Relaxed structures from a DFT study of interstitial H near the interface of SiO2 on 4H-SiC(1-100)

They can include metastable forms and reference structures, such as a clean host or a free molecule. Learned potentials proposed many of the starting structures, and made any amorphous part.

A periodic cell (C80H5O69Si112, charge -1), relaxed in HSE06:
266
Lattice="12.3112 0 0 0 10.0772 0 -0.1149 0.7693 25.09" pbc="T T T"
Si 7.619 5.163 0.196
Si 4.52 5.277 0.193
C 7.761 7.068 0.208
C 4.6 7.189 0.169
H 3.024 10.021 0.19
Si 1.47 5.283 0.33
C 1.481 7.174 0.254
Si 10.738 5.137 0.376
C 10.737 7.029 0.388
Si 3.017 2.779 1.134
C 9.14 4.534 1.145
C 6.067 4.573 1.06
Si 3.047 7.755 1.146
Si 6.159 7.766 1.068
Si 12.285 2.638 1.175
Si 6.085 2.687 1.153
Si 9.173 2.689 1.246
C 12.291 4.526 1.189
C 3.025 4.672 1.197
Si 9.205 7.749 1.218
Si 12.273 7.75 1.206
C 3.032 9.623 1.213
C 6.157 9.649 1.177
C 9.18 9.645 1.202
C 12.224 9.628 1.214
Si 4.58 0.196 2.039
C 1.52 2.079 2.04
C 4.539 2.095 2.014
Si 1.489 0.186 2.06
Si 7.651 0.183 2.109
Si 10.712 0.178 2.115
C 7.618 2.079 2.078
C 10.732 2.072 2.084
Si 6.096 5.211 2.885
Si 9.164 5.204 2.931
C 3.039 7.131 2.929
C 6.135 7.11 2.861
Si 3.03 5.244 2.962
Si 12.27 5.191 2.963
C 9.193 7.1 2.962
C 12.273 7.092 2.958
Si 1.499 2.698 3.827
Si 4.553 2.702 3.809
Si 7.631 2.699 3.838
Si 10.726 2.695 3.846
C 4.57 4.594 3.811
C 7.625 4.587 3.808
C 10.711 4.582 3.824
Si 1.499 7.738 3.84
Si 4.588 7.745 3.795
Si 7.647 7.728 3.825
C 1.485 9.627 3.832
C 4.579 9.633 3.814
C 1.497 4.588 3.85
Si 10.732 7.723 3.852
C 7.649 9.616 3.857
C 10.72 9.612 3.866
Si 3.031 0.176 4.713
Si 6.104 0.179 4.721
Si 9.184 0.173 4.744
Si 12.265 0.176 4.735
C 3.028 2.072 4.705
C 6.092 2.073 4.697
C 9.177 2.07 4.711
C 12.268 2.073 4.713
Si 1.485 5.217 5.628
Si 4.566 5.219 5.593
Si 7.634 5.218 5.594
Si 10.715 5.215 5.606
C 1.492 7.111 5.615
C 4.577 7.115 5.577
C 7.643 7.109 5.595
C 10.725 7.106 5.617
Si 3.019 2.696 6.483
Si 6.094 2.695 6.47
Si 9.177 2.696 6.485
Si 12.256 2.696 6.492
C 3.031 4.588 6.498
C 6.095 4.583 6.467
C 9.177 4.586 6.478
C 12.246 4.586 6.498
Si 3.038 7.733 6.495
Si 6.108 7.737 6.484
Si 9.182 7.734 6.498
Si 12.259 7.733 6.513
C 3.025 9.621 6.485
C 6.105 9.624 6.485
C 9.186 9.621 6.505
C 12.26 9.621 6.502
C 4.56 2.07 7.337
C 7.634 2.07 7.349
C 1.479 2.071 7.363
C 10.712 2.076 7.363
Si 1.485 10.255 7.389
Si 4.562 10.252 7.369
Si 7.644 10.254 7.378
Si 10.725 10.256 7.396
Si 6.091 5.216 8.24
C 6.115 7.108 8.248
Si 3.027 5.212 8.292
Si 9.178 5.22 8.262
Si 12.236 5.214 8.287
C 3.038 7.107 8.273
C 9.181 7.111 8.267
C 12.25 7.108 8.288
Si 1.463 2.679 9.149
Si 4.549 2.695 9.104
Si 7.627 2.696 9.122
Si 10.708 2.701 9.146
C 1.462 4.575 9.146
C 7.626 4.585 9.092
C 4.565 9.608 9.127
C 7.65 9.623 9.144
C 4.582 4.586 9.166
C 10.693 4.595 9.194
Si 1.49 7.737 9.16
Si 4.594 7.725 9.158
Si 7.646 7.739 9.155
Si 10.705 7.736 9.185
C 1.478 9.623 9.161
C 10.727 9.622 9.165
C 3.032 2.053 9.964
C 6.076 2.059 9.957
C 9.162 2.07 9.995
C 12.22 2.086 10.028
Si 3.031 10.236 10.034
Si 6.095 10.254 9.999
Si 9.192 10.264 10.038
Si 12.257 10.266 10.085
Si 7.619 5.221 10.843
Si 1.459 5.213 10.918
C 1.496 7.109 10.923
C 4.64 7.099 10.941
C 7.654 7.121 10.935
Si 4.614 5.2 10.985
Si 10.692 5.235 11.009
C 10.686 7.128 10.984
Si 2.948 2.663 11.736
Si 6.032 2.661 11.713
C 3.008 4.567 11.733
Si 9.184 2.669 11.769
C 9.091 4.552 11.774
Si -0.051 7.739 11.804
Si 3.077 7.694 11.781
Si 6.152 7.795 11.84
C 3.054 9.562 11.798
C 6.108 9.667 11.764
C 9.197 9.68 11.822
Si -0.04 2.69 11.857
C 6.183 4.536 11.85
C 12.231 4.611 11.9
Si 9.156 7.808 11.858
C -0.055 9.59 11.872
C 1.468 1.977 12.507
C 7.585 2.109 12.602
Si 7.628 10.326 12.646
C 4.508 2.089 12.65
C 10.7 2.061 12.672
Si 1.528 10.262 12.665
Si 4.559 10.276 12.67
Si 10.749 10.272 12.777
O 8.669 4.948 13.127
O 3.222 6.907 13.224
O 12.243 7.05 13.293
Si 2.984 5.303 13.424
Si 7.136 4.428 13.514
O 6.394 7.499 13.472
O 8.974 7.568 13.494
Si 0.08 5.453 13.59
H 10.674 2.473 13.69
O 7.336 2.82 13.844
H 1.931 2.24 14.114
H 4.613 9.791 14.067
O 1.557 5.136 14.155
O 1.723 9.636 14.172
O 7.607 9.737 14.168
Si 4.045 2.794 14.31
O 4.065 4.455 14.268
Si 7.672 8.116 14.323
O 10.842 9.809 14.358
O 2.607 2.31 14.848
O 11.419 5.108 14.84
O 6.578 5.041 14.866
O 4.983 2.406 15.559
Si 1.833 8.989 15.632
O 2.888 7.74 15.744
O 7.721 7.873 15.922
Si 11.262 9.426 15.878
O 0.305 8.526 15.982
Si 11.506 4.715 16.404
Si 6.265 5.21 16.44
O 11.141 3.144 16.503
O 5.244 6.475 16.522
O 10.029 8.733 16.641
O 11.622 0.657 16.739
O 2.384 10.094 16.703
Si 4.089 7.549 16.829
Si 4.511 2.931 17.015
O 7.749 5.304 17.011
O 3.174 3.84 17.144
O 0.672 4.916 17.075
O 4.722 9.046 17.08
Si 8.57 8.388 17.235
O 10.402 5.516 17.264
O 5.678 3.996 17.355
Si 11.831 2.044 17.459
O 1.068 2.42 17.72
Si 3.684 10.179 17.669
Si 1.719 3.901 17.807
O 4.328 1.572 17.885
Si 8.963 5.573 17.993
O 7.825 9.655 17.982
O 3.335 7.141 18.214
O 8.738 7.169 18.333
O 11.149 2.101 18.917
O 8.894 4.401 19.133
O 3.262 9.649 19.149
O 1.916 4.32 19.363
Si 3.381 8.076 19.533
Si 8.045 10.23 19.512
O 9.614 9.831 19.665
O 7.913 1.816 19.783
O 4.84 7.823 20.17
Si 8.589 3.283 20.294
O 2.113 7.703 20.438
O 11.725 8.202 20.36
Si 11.335 2.183 20.516
O 7.039 9.347 20.492
Si 1.271 4.358 20.836
Si 10.702 9.408 20.774
O 9.953 2.834 21.043
O 0.243 3.12 20.995
O 0.472 5.771 20.996
Si 0.658 7.381 21.045
O 11.556 0.678 21.088
Si 6.129 8.103 21.088
O 6.947 6.707 21.263
O 7.817 4.205 21.427
O 2.462 4.164 21.951
O 9.713 8.98 21.971
Si 7.813 5.663 22.168
O 9.251 6.438 22.364
O 5.501 8.369 22.55
O 0.653 7.885 22.57
Si 9.392 7.896 23.089
O 2.933 8.977 23.146
Si 2.74 4.512 23.505
Si 4.471 8.935 23.634
O 7.322 5.472 23.716
Si 1.402 8.784 23.663
O 0.747 10.288 23.707
O 4.085 5.424 23.773
O 4.954 10.5 23.764
O 7.635 0.896 23.887
O 10.478 0.861 23.922
O 1.449 5.414 23.921
O 8.018 8.239 23.93
H 10.673 5.494 24.054
O 10.662 8.109 24.076
Si 11.968 1.024 24.59
Si 6.161 1.117 24.58
Si 9.056 1.2 24.631
O 2.852 3.265 24.576
O -0.105 2.641 24.787
O 5.948 2.724 24.764
O 9.068 2.82 24.835

A periodic cell (C80H5O69Si112, charge -1), relaxed in HSE06:
266
Lattice="12.3112 0 0 0 10.0772 0 -0.1149 0.7693 25.09" pbc="T T T"
Si 7.637 5.162 0.194
Si 4.538 5.273 0.186
C 7.781 7.067 0.215
C 4.622 7.187 0.174
H 3.051 10.021 0.193
Si 1.492 5.29 0.334
C 1.504 7.18 0.252
Si 10.761 5.138 0.372
C 10.757 7.03 0.382
Si 3.04 2.781 1.133
C 9.163 4.534 1.144
C 6.088 4.571 1.063
Si 3.071 7.755 1.146
Si 6.181 7.763 1.071
Si -0.002 2.643 1.179
Si 6.11 2.686 1.156
Si 9.198 2.69 1.248
C 0.002 4.53 1.194
C 3.048 4.673 1.2
Si 9.229 7.748 1.217
Si 12.296 7.753 1.199
C 3.058 9.623 1.216
C 6.183 9.648 1.181
C 9.206 9.645 1.204
C 12.249 9.632 1.216
Si 4.607 0.196 2.039
C 1.545 2.08 2.044
C 4.563 2.095 2.016
Si 1.515 0.187 2.06
Si 7.678 0.182 2.11
Si 10.738 0.178 2.116
C 7.645 2.078 2.084
C 10.758 2.073 2.089
Si 6.124 5.209 2.885
Si 9.193 5.202 2.929
C 3.068 7.13 2.932
C 6.164 7.108 2.867
Si -0.014 5.192 2.963
Si 3.059 5.243 2.962
C -0.01 7.093 2.956
C 9.223 7.099 2.965
Si 1.529 2.697 3.827
Si 4.582 2.701 3.808
Si 7.661 2.697 3.842
Si 10.756 2.694 3.848
C 4.599 4.591 3.814
C 7.656 4.585 3.81
C 10.741 4.581 3.826
Si 1.528 7.737 3.838
Si 4.618 7.743 3.795
Si 7.677 7.725 3.826
C 1.515 9.625 3.834
C 4.608 9.631 3.816
C 1.526 4.587 3.852
Si 10.763 7.722 3.851
C 7.68 9.614 3.861
C 10.75 9.611 3.868
Si -0.016 0.174 4.735
Si 3.062 0.174 4.712
Si 6.134 0.177 4.722
Si 9.216 0.171 4.745
C -0.012 2.071 4.717
C 3.058 2.07 4.709
C 6.12 2.07 4.702
C 9.211 2.068 4.718
Si 1.52 5.215 5.626
Si 4.601 5.216 5.591
Si 7.669 5.214 5.594
Si 10.75 5.213 5.605
C 1.525 7.109 5.616
C 4.611 7.112 5.578
C 7.679 7.106 5.599
C 10.76 7.104 5.618
Si -0.018 2.693 6.492
Si 3.054 2.693 6.483
Si 6.127 2.691 6.473
Si 9.217 2.693 6.489
C -0.029 4.583 6.499
C 3.066 4.584 6.499
C 6.13 4.579 6.468
C 9.215 4.582 6.481
Si -0.017 7.729 6.513
Si 3.072 7.729 6.492
Si 6.143 7.733 6.484
Si 9.22 7.73 6.5
C -0.016 9.618 6.504
C 3.058 9.617 6.486
C 6.138 9.621 6.489
C 9.223 9.618 6.508
C 4.59 2.065 7.348
C 7.672 2.066 7.345
C 1.516 2.066 7.369
C 10.758 2.072 7.377
Si 1.521 10.249 7.387
Si 4.595 10.247 7.37
Si 7.68 10.25 7.376
Si 10.762 10.251 7.398
Si 6.132 5.21 8.239
C 6.153 7.103 8.249
Si -0.033 5.21 8.284
Si 3.068 5.207 8.289
Si 9.221 5.214 8.263
C -0.024 7.103 8.291
C 3.076 7.102 8.271
C 9.224 7.106 8.271
Si 1.507 2.678 9.148
Si 4.586 2.689 9.114
Si 7.672 2.693 9.112
C 1.505 4.57 9.144
C 7.669 4.58 9.089
C 4.6 9.604 9.13
C 7.688 9.618 9.14
Si 10.759 2.696 9.158
C 4.622 4.579 9.168
C 10.741 4.589 9.198
Si 1.53 7.728 9.157
Si 4.631 7.718 9.156
Si 7.687 7.733 9.155
Si 10.745 7.729 9.193
C 1.516 9.614 9.161
C 10.765 9.617 9.169
C 6.124 2.054 9.946
C 3.054 2.041 9.991
C 9.209 2.064 9.989
Si 3.067 10.221 10.035
Si 6.137 10.248 9.996
Si 9.227 10.258 10.037
C -0.025 2.073 10.06
Si -0.017 10.247 10.083
Si 7.667 5.217 10.84
Si 1.509 5.21 10.914
C 1.538 7.105 10.921
C 4.677 7.098 10.937
C 7.697 7.116 10.931
Si 4.67 5.198 10.985
Si 10.74 5.235 11.011
C 10.729 7.127 11
Si 3.038 2.684 11.744
Si 6.104 2.664 11.694
C 3.057 4.565 11.726
Si 9.229 2.67 11.757
C 6.24 4.535 11.849
C 9.143 4.552 11.766
Si -0.003 7.727 11.816
Si 3.116 7.679 11.787
Si 6.192 7.787 11.83
C 3.08 9.559 11.81
C 6.151 9.658 11.756
C 9.231 9.676 11.819
Si -0.017 2.712 11.86
C -0.024 4.611 11.9
Si 9.187 7.802 11.874
C -0.013 9.594 11.879
C 1.532 2.02 12.631
C 4.576 2.067 12.603
C 7.644 2.107 12.592
C 10.744 2.066 12.669
Si 1.562 10.223 12.699
Si 4.611 10.26 12.665
Si 7.664 10.321 12.656
Si 10.766 10.276 12.773
O 8.733 4.978 13.105
O 3.258 6.892 13.225
O 0.017 7.031 13.301
Si 3.067 5.278 13.434
Si 7.209 4.455 13.537
O 6.406 7.486 13.453
O 8.985 7.572 13.505
Si 0.15 5.431 13.607
H 1.613 2.358 13.675
H 10.691 2.469 13.689
O 7.44 2.842 13.816
H 4.648 9.8 14.067
O 4.242 4.455 14.16
O 1.632 5.074 14.154
O 1.685 9.676 14.212
O 7.62 9.72 14.168
Si 4.359 2.766 14.29
Si 7.665 8.097 14.334
O 10.797 9.848 14.352
O 11.44 5.046 14.792
O 6.739 5.093 14.906
O 3.071 2.442 15.217
O 5.381 2.407 15.454
O 2.716 7.696 15.722
Si 1.688 8.949 15.653
O 7.667 7.84 15.925
O 0.157 8.479 15.918
Si 11.162 9.437 15.882
O 5.12 6.556 16.291
Si 11.309 4.678 16.367
Si 6.046 5.21 16.39
O 11 3.091 16.459
Si 4.112 2.914 16.613
O 9.926 8.748 16.619
Si 3.983 7.576 16.745
O 11.547 0.633 16.775
O 2.149 10.018 16.771
O 4.564 9.102 16.927
O 10.044 5.439 17.004
O 2.907 4 17.096
O 5.24 4.056 17.114
O 0.365 4.957 17.199
Si 8.493 8.372 17.247
O 7.345 5.34 17.315
Si 11.713 2.047 17.467
Si 3.54 10.211 17.593
O 4.058 1.636 17.653
O 0.929 2.46 17.728
Si 1.528 3.972 17.828
Si 8.758 5.549 17.981
O 7.752 9.638 17.991
O 3.341 7.168 18.183
O 8.704 7.16 18.335
O 11.036 2.129 18.93
O 8.879 4.384 19.129
O 3.281 9.675 19.116
O 1.772 4.359 19.386
Si 3.367 8.102 19.499
Si 7.997 10.231 19.509
O 9.567 9.822 19.657
O 7.867 1.811 19.782
O 4.801 7.83 20.188
Si 8.539 3.277 20.29
O 2.078 7.723 20.387
O 11.695 8.212 20.36
Si 11.267 2.197 20.527
O 7.006 9.351 20.503
Si 10.665 9.414 20.761
Si 1.193 4.374 20.871
O 0.158 3.14 21.039
Si 0.642 7.407 21.039
O 11.514 0.686 21.074
O 9.882 2.822 21.078
O 0.43 5.801 21.068
Si 6.105 8.1 21.082
O 6.933 6.71 21.256
O 7.773 4.211 21.422
O 2.417 4.154 21.959
O 9.693 8.989 21.975
Si 7.795 5.667 22.159
O 9.238 6.436 22.365
O 0.664 7.931 22.559
O 5.513 8.356 22.563
Si 9.389 7.895 23.084
O 2.955 8.986 23.152
Si 2.738 4.51 23.498
Si 4.491 8.935 23.639
O 7.319 5.478 23.718
Si 1.423 8.8 23.659
O 0.783 10.31 23.717
O 4.09 5.419 23.77
O 4.978 10.5 23.771
O 7.66 0.897 23.891
O 10.505 0.863 23.927
O 1.459 5.422 23.93
O 8.025 8.245 23.941
H 10.698 5.491 24.051
O 10.666 8.103 24.068
Si 11.994 1.035 24.591
Si 6.187 1.115 24.581
Si 9.082 1.2 24.631
O 2.863 3.267 24.579
O -0.084 2.651 24.792
O 5.975 2.722 24.769
O 9.093 2.82 24.84
